Relaxed structures from a DFT study of Ta at the (10-12)[1-210] symmetric tilt grain boundary in hcp Ru

They can include metastable forms and reference structures, such as a clean host or a free molecule. Learned potentials proposed many of the starting structures, and made any amorphous part.

A slab (127 Ru and 1 Ta atoms), relaxed in r2SCAN with the first 24 atoms held:
128
Lattice="5.4082 6.3328 0 -5.4082 6.3328 0 0 0 37.48" pbc="T T F"
Ru -1.355 2.979 18.369
Ru 1.349 2.979 18.369
Ru -1.355 9.312 18.369
Ru 1.349 9.312 18.369
Ru -4.059 5.704 19.002
Ru -1.355 5.704 19.002
Ru 1.349 5.704 19.002
Ru 4.053 5.704 19.002
Ru -0.003 1.263 20.306
Ru -2.707 3.853 20.322
Ru -0.003 3.853 20.322
Ru 2.701 3.853 20.322
Ru -2.707 7.596 20.306
Ru -0.003 7.596 20.306
Ru 2.701 7.596 20.306
Ru -0.003 10.186 20.322
Ru -4.059 5.711 21.623
Ru -1.355 5.711 21.623
Ru 1.349 5.712 21.623
Ru 4.053 5.711 21.623
Ru -1.355 2.977 22.276
Ru 1.349 2.977 22.276
Ru -1.355 9.31 22.276
Ru 1.349 9.31 22.276
Ru -1.359 6.772 6.44
Ru -4.083 6.78 6.47
Ru 1.365 6.779 6.47
Ru 4.05 6.773 6.481
Ru -0.016 2.431 7.443
Ru -2.737 8.777 7.397
Ru 0.023 8.775 7.397
Ru 2.709 8.763 7.442
Ru -2.729 5.064 7.85
Ru 0.015 5.064 7.851
Ru 2.712 5.082 7.909
Ru -0.016 11.415 7.911
Ru -4.082 7.069 8.927
Ta -1.357 7.069 8.915
Ru 1.367 7.068 8.927
Ru 4.051 7.073 8.948
Ru -1.357 3.336 9.512
Ru 1.359 3.321 9.5
Ru -1.357 9.712 9.511
Ru 1.336 9.653 9.501
Ru -2.72 5.306 10.54
Ru 0.006 5.306 10.54
Ru 2.686 5.339 10.545
Ru 0.009 11.671 10.546
Ru -0.005 1.607 11.077
Ru -2.724 7.947 11.095
Ru 0.011 7.946 11.095
Ru 2.7 7.939 11.077
Ru -1.357 3.621 12.137
Ru 1.346 3.621 12.142
Ru -1.357 9.937 12.124
Ru 1.349 9.954 12.142
Ru -4.059 6.195 12.643
Ru -1.357 6.202 12.635
Ru 1.345 6.194 12.643
Ru 4.052 6.195 12.642
Ru -0.005 1.873 13.703
Ru -2.707 8.208 13.71
Ru -0.007 8.209 13.71
Ru 2.699 8.205 13.703
Ru -2.707 4.471 14.237
Ru -0.006 4.471 14.237
Ru 2.702 4.468 14.233
Ru -0.007 10.801 14.233
Ru -4.062 6.487 15.287
Ru -1.356 6.482 15.285
Ru 1.349 6.487 15.287
Ru 4.052 6.482 15.283
Ru -1.356 2.741 15.789
Ru 1.347 2.742 15.788
Ru -1.356 9.074 15.785
Ru 1.349 9.075 15.788
Ru -2.707 4.732 16.864
Ru -0.003 4.732 16.864
Ru 2.701 4.732 16.865
Ru -0.003 11.065 16.865
Ru -0.003 0.983 17.399
Ru -2.708 7.314 17.399
Ru -0.004 7.314 17.399
Ru 2.7 7.315 17.399
Ru -0.003 0.98 23.231
Ru -2.707 7.313 23.231
Ru -0.003 7.313 23.231
Ru 2.701 7.313 23.231
Ru -2.706 4.731 23.766
Ru -0.002 4.731 23.766
Ru 2.702 4.73 23.766
Ru -0.002 11.063 23.766
Ru -1.355 2.743 24.86
Ru 1.349 2.743 24.86
Ru -1.355 9.076 24.86
Ru 1.35 9.076 24.86
Ru -4.058 6.491 25.33
Ru -1.354 6.491 25.33
Ru 1.35 6.491 25.33
Ru 4.054 6.491 25.33
Ru -2.707 4.473 26.396
Ru -0.002 4.473 26.396
Ru 2.702 4.473 26.396
Ru -0.002 10.805 26.396
Ru -0.002 1.862 26.942
Ru -2.706 8.194 26.942
Ru -0.002 8.194 26.942
Ru 2.702 8.194 26.942
Ru -4.058 6.205 27.968
Ru -1.353 6.205 27.968
Ru 1.351 6.205 27.968
Ru 4.055 6.205 27.968
Ru -1.355 3.609 28.524
Ru 1.349 3.609 28.524
Ru -1.355 9.942 28.524
Ru 1.349 9.941 28.524
Ru -0.002 1.623 29.576
Ru -2.706 7.956 29.576
Ru -0.002 7.955 29.576
Ru 2.702 7.956 29.576
Ru -2.705 5.314 30.03
Ru -0.001 5.314 30.03
Ru 2.703 5.314 30.03
Ru -0.001 11.647 30.03
Ru -1.354 3.326 30.985
Ru 1.35 3.326 30.985
Ru -1.354 9.659 30.985
Ru 1.35 9.659 30.985

A slab (127 Ru and 1 Ta atoms), relaxed in r2SCAN with the first 24 atoms held:
128
Lattice="5.4082 6.3328 0 -5.4082 6.3328 0 0 0 37.48" pbc="T T F"
Ru -1.355 2.979 18.369
Ru 1.349 2.979 18.369
Ru -1.355 9.312 18.369
Ru 1.349 9.312 18.369
Ru -4.059 5.704 19.002
Ru -1.355 5.704 19.002
Ru 1.349 5.704 19.002
Ru 4.053 5.704 19.002
Ru -0.003 1.263 20.306
Ru -2.707 3.853 20.322
Ru -0.003 3.853 20.322
Ru 2.701 3.853 20.322
Ru -2.707 7.596 20.306
Ru -0.003 7.596 20.306
Ru 2.701 7.596 20.306
Ru -0.003 10.186 20.322
Ru -4.059 5.711 21.623
Ru -1.355 5.711 21.623
Ru 1.349 5.712 21.623
Ru 4.053 5.711 21.623
Ru -1.355 2.977 22.276
Ru 1.349 2.977 22.276
Ru -1.355 9.31 22.276
Ru 1.349 9.31 22.276
Ru -4.055 6.778 6.492
Ru -1.351 6.779 6.492
Ru 1.353 6.779 6.492
Ru 4.058 6.779 6.492
Ru 0.003 2.432 7.447
Ru -2.701 8.765 7.447
Ru 0.003 8.765 7.447
Ru 2.707 8.765 7.447
Ru -2.702 5.079 7.915
Ru 0.002 5.079 7.915
Ru 2.707 5.079 7.915
Ru 0.002 11.412 7.915
Ru -4.054 7.065 8.951
Ru -1.35 7.065 8.951
Ru 1.354 7.065 8.951
Ru 4.058 7.065 8.951
Ru -1.349 3.329 9.515
Ru 1.355 3.329 9.515
Ru -1.349 9.662 9.515
Ru 1.355 9.662 9.515
Ru -2.702 5.323 10.546
Ru 0.002 5.323 10.546
Ru 2.706 5.323 10.546
Ru 0.002 11.656 10.546
Ru 0.002 1.592 11.075
Ru -2.702 7.925 11.075
Ru 0.002 7.925 11.075
Ru 2.706 7.925 11.075
Ru -1.351 3.61 12.141
Ru 1.353 3.61 12.141
Ru -1.351 9.942 12.141
Ru 1.353 9.942 12.141
Ru -4.055 6.192 12.645
Ru -1.351 6.192 12.646
Ru 1.353 6.192 12.646
Ru 4.057 6.192 12.646
Ru 0 1.869 13.7
Ru -2.704 8.202 13.7
Ru 0 8.202 13.7
Ru 2.704 8.202 13.7
Ru -2.704 4.464 14.235
Ru 0 4.464 14.235
Ru 2.704 4.464 14.235
Ru 0 10.797 14.235
Ru -4.057 6.48 15.286
Ru -1.353 6.48 15.286
Ru 1.351 6.48 15.286
Ru 4.055 6.48 15.286
Ru -1.353 2.737 15.787
Ru 1.351 2.737 15.787
Ru -1.353 9.07 15.787
Ru 1.351 9.069 15.787
Ru -2.705 4.728 16.863
Ru -0.001 4.728 16.863
Ru 2.703 4.728 16.863
Ru -0.001 11.061 16.863
Ru -0.002 0.98 17.398
Ru -2.706 7.313 17.398
Ru -0.002 7.313 17.398
Ru 2.702 7.313 17.399
Ru -0.003 0.981 23.23
Ru -2.707 7.311 23.234
Ru -0.003 7.314 23.229
Ru 2.702 7.308 23.243
Ru -2.706 4.724 23.771
Ru -0.003 4.728 23.768
Ru 2.702 4.724 23.768
Ru -0.001 11.061 23.769
Ru -1.355 2.737 24.86
Ru 1.35 2.741 24.857
Ru -1.355 9.074 24.857
Ru 1.351 9.07 24.861
Ru -4.06 6.488 25.328
Ru -1.352 6.488 25.328
Ru 1.352 6.492 25.333
Ru 4.053 6.492 25.333
Ru -2.706 4.471 26.394
Ru 0.003 4.469 26.398
Ru 2.703 4.472 26.409
Ru -0.007 10.801 26.398
Ru -0.004 1.866 26.945
Ru -2.706 8.199 26.946
Ru 0.001 8.199 26.945
Ru 2.703 8.178 26.956
Ru -4.055 6.209 27.963
Ru -1.355 6.209 27.962
Ru 1.352 6.189 27.977
Ru 4.056 6.189 27.977
Ru -1.344 3.616 28.512
Ru 1.356 3.58 28.527
Ru -1.36 9.912 28.528
Ru 1.341 9.948 28.512
Ru -0.015 1.597 29.584
Ru 0.016 7.929 29.584
Ru -2.704 7.959 29.583
Ru 2.705 7.991 29.582
Ru -2.705 5.308 30.028
Ru -0.057 5.314 30.036
Ru 0.056 11.647 30.036
Ta 2.703 5.385 30.141
Ru -1.347 3.327 30.99
Ru 1.349 3.315 31.02
Ru -1.349 9.648 31.019
Ru 1.348 9.661 30.99

A slab (128 Ru and 1 Ta atoms), relaxed in r2SCAN with the first 24 atoms held:
129
Lattice="5.4082 6.3328 0 -5.4082 6.3328 0 0 0 37.48" pbc="T T F"
Ru -1.355 2.979 18.369
Ru 1.349 2.979 18.369
Ru -1.355 9.312 18.369
Ru 1.349 9.312 18.369
Ru -4.059 5.704 19.002
Ru -1.355 5.704 19.002
Ru 1.349 5.704 19.002
Ru 4.053 5.704 19.002
Ru -0.003 1.263 20.306
Ru -2.707 3.853 20.322
Ru -0.003 3.853 20.322
Ru 2.701 3.853 20.322
Ru -2.707 7.596 20.306
Ru -0.003 7.596 20.306
Ru 2.701 7.596 20.306
Ru -0.003 10.186 20.322
Ru -4.059 5.711 21.623
Ru -1.355 5.711 21.623
Ru 1.349 5.712 21.623
Ru 4.053 5.711 21.623
Ru -1.355 2.977 22.276
Ru 1.349 2.977 22.276
Ru -1.355 9.31 22.276
Ru 1.349 9.31 22.276
Ta 1.343 4.227 6.043
Ru 1.348 6.822 6.422
Ru -4.063 6.752 6.471
Ru -1.361 6.794 6.473
Ru 4.055 6.793 6.472
Ru -0.006 2.434 7.391
Ru -2.706 8.768 7.391
Ru -0.018 8.788 7.449
Ru 2.713 8.79 7.448
Ru -0.06 5.049 7.886
Ru 2.753 5.048 7.886
Ru -2.712 5.095 7.915
Ru -0.004 11.426 7.915
Ru -4.061 7.063 8.943
Ru 1.347 7.095 8.933
Ru -1.355 7.078 8.968
Ru 4.048 7.078 8.968
Ru -1.351 3.341 9.519
Ru 1.347 3.332 9.505
Ru -1.363 9.673 9.519
Ru 1.347 9.67 9.511
Ru -2.714 5.339 10.546
Ru -0.002 11.671 10.545
Ru 0 5.346 10.557
Ru 2.695 5.346 10.557
Ru -0.002 1.6 11.068
Ru -2.712 7.932 11.069
Ru -0.001 7.929 11.071
Ru 2.694 7.93 11.071
Ru -1.356 3.615 12.138
Ru 1.347 3.617 12.137
Ru -1.358 9.948 12.138
Ru 1.347 9.948 12.135
Ru -4.061 6.197 12.649
Ru -1.358 6.2 12.647
Ru 4.052 6.2 12.647
Ru 1.347 6.205 12.658
Ru -0.006 1.877 13.697
Ru -2.708 8.209 13.697
Ru -0.005 8.208 13.696
Ru 2.7 8.208 13.696
Ru -2.709 4.469 14.232
Ru -0.004 4.471 14.234
Ru 2.698 4.47 14.234
Ru -0.004 10.801 14.232
Ru -4.061 6.489 15.29
Ru -1.357 6.485 15.286
Ru 1.348 6.484 15.289
Ru 4.052 6.485 15.286
Ru -1.357 2.742 15.786
Ru 1.348 2.741 15.785
Ru -1.356 9.075 15.786
Ru 1.348 9.075 15.787
Ru -2.707 4.733 16.864
Ru -0.003 4.731 16.862
Ru 2.701 4.731 16.861
Ru -0.003 11.065 16.864
Ru -0.004 0.981 17.396
Ru -2.707 7.314 17.396
Ru -0.004 7.314 17.398
Ru 2.701 7.314 17.398
Ru -0.003 0.98 23.232
Ru -2.707 7.313 23.232
Ru -0.003 7.313 23.232
Ru 2.701 7.313 23.232
Ru -2.707 4.731 23.767
Ru -0.003 4.731 23.767
Ru 2.702 4.731 23.767
Ru -0.003 11.063 23.767
Ru -1.355 2.743 24.86
Ru 1.349 2.743 24.86
Ru -1.355 9.076 24.86
Ru 1.349 9.076 24.86
Ru -4.059 6.491 25.331
Ru -1.355 6.491 25.331
Ru 1.349 6.491 25.331
Ru 4.053 6.491 25.331
Ru -2.707 4.472 26.397
Ru -0.003 4.472 26.396
Ru 2.701 4.472 26.396
Ru -0.003 10.805 26.397
Ru -0.003 1.861 26.943
Ru -2.707 8.194 26.943
Ru -0.003 8.194 26.943
Ru 2.701 8.194 26.943
Ru -4.058 6.205 27.969
Ru -1.354 6.205 27.969
Ru 1.35 6.205 27.969
Ru 4.054 6.205 27.969
Ru -1.356 3.609 28.525
Ru 1.348 3.609 28.525
Ru -1.356 9.941 28.525
Ru 1.348 9.941 28.526
Ru -0.003 1.622 29.577
Ru -2.707 7.955 29.577
Ru -0.003 7.955 29.577
Ru 2.701 7.955 29.577
Ru -2.706 5.313 30.032
Ru -0.002 5.313 30.032
Ru 2.702 5.313 30.032
Ru -0.002 11.646 30.032
Ru -1.355 3.326 30.986
Ru 1.349 3.326 30.986
Ru -1.355 9.658 30.986
Ru 1.349 9.658 30.986
